Crystal record: Ru4FeAl3 (P4/mmm)

The starting structure is a guess, made by putting other elements into another crystal's structure, and relaxing or resizing it with learned potentials.

Method
Quantum ESPRESSO relaxed the cell in PBEsol, with GBRV 1.5 ultrasoft PBEsol pseudopotentials, cutoffs of 40 Ry for the orbitals and 320 Ry for the density, and Gaussian smearing of 0.1 eV. A copy was also relaxed with the machine-learned potential PET-OMat-S.

Computing times, on virtual CPUs of a shared AMD EPYC server
Method | k-points | One run
PBEsol (Quantum ESPRESSO) | 5×5×5 | 4.8 min on 8 CPUs
r2SCAN+SOC (VASP) | 5×5×5 | not given
r2SCAN (VASP) | 5×5×5 | not given
MS-PBEl (VASP) | 5×5×5 | not given
PET-OMat-S | n/a | under 1 s on 1 CPU
PBEsol+DMFT (w2dynamics) | 10×10×8 | not given
One run is the wall time to compute the 16-atom cell from scratch, at fixed geometry with those k-points, plus any analysis of its bands, orbitals and charges, which differs between methods. DMFT's k-points and times are for primitive cells, which can have fewer atoms, and one run covers its bands and all the iterations of its loop.

The density of states is a broadened average over interpolated bands, and can be 20% or more from the value at the Fermi level itself. Bulk Ru4FeAl3 was computed with one antiparallel order, which can lower its symmetry. At its relaxed geometry under PBEsol, the parallel order ends about 30 meV per magnetic atom higher, and no other order was tried.

Structure
The crystal is tetragonal (P4/mmm). Its 16-atom cell in extended XYZ format, in Å:
16
Lattice="0 -4.1763 -4.1763 0 -4.1763 4.1763 -5.94 -4.1763 0" pbc="T T T"
Al -2.97 -4.176 0
Al 0 -2.088 -2.088
Al -2.97 -6.265 -2.088
Al -2.97 -8.353 0
Al 0 -2.088 2.088
Al -2.97 -6.265 2.088
Fe 0 0 0
Fe 0 -4.176 0
Ru -4.482 -8.353 -2.088
Ru -1.458 -4.176 2.088
Ru -4.482 -10.441 0
Ru -1.458 -2.088 0
Ru -4.482 -8.353 2.088
Ru -1.458 -4.176 -2.088
Ru -4.482 -6.265 0
Ru -1.458 -6.265 0

Properties
Property | Method and value
Formation energy (eV/atom) | PBEsol gives −0.460, PET-OMat-S gives −0.481
Volume per atom (Å³) | PBEsol gives 12.95, PET-OMat-S gives 13.31
Bulk modulus (GPa) | PET-OMat-S gives 214
Density of states within 0.4 eV of E_F (states/eV per atom) | PBEsol gives 0.65

It has no band gap in PBEsol, and the states at the Fermi level are mainly Ru d. Dynamical mean-field theory (PBEsol+DMFT in w2dynamics; U = 6.6 eV and J = 0.82 eV on Fe d; U = 4.7 eV and J = 0.62 eV on Ru d) describes the paramagnet at 600 K. Such results depend on U and J. The paramagnet is a metal whose quasiparticles are damped, so its mass enhancement is rough. It has a mass enhancement of 1.6 and unscreened d moments of up to 2.3 μB.

Stability
At 0 K, PET-OMat-S finds no imaginary vibration in a supercell of 64 atoms.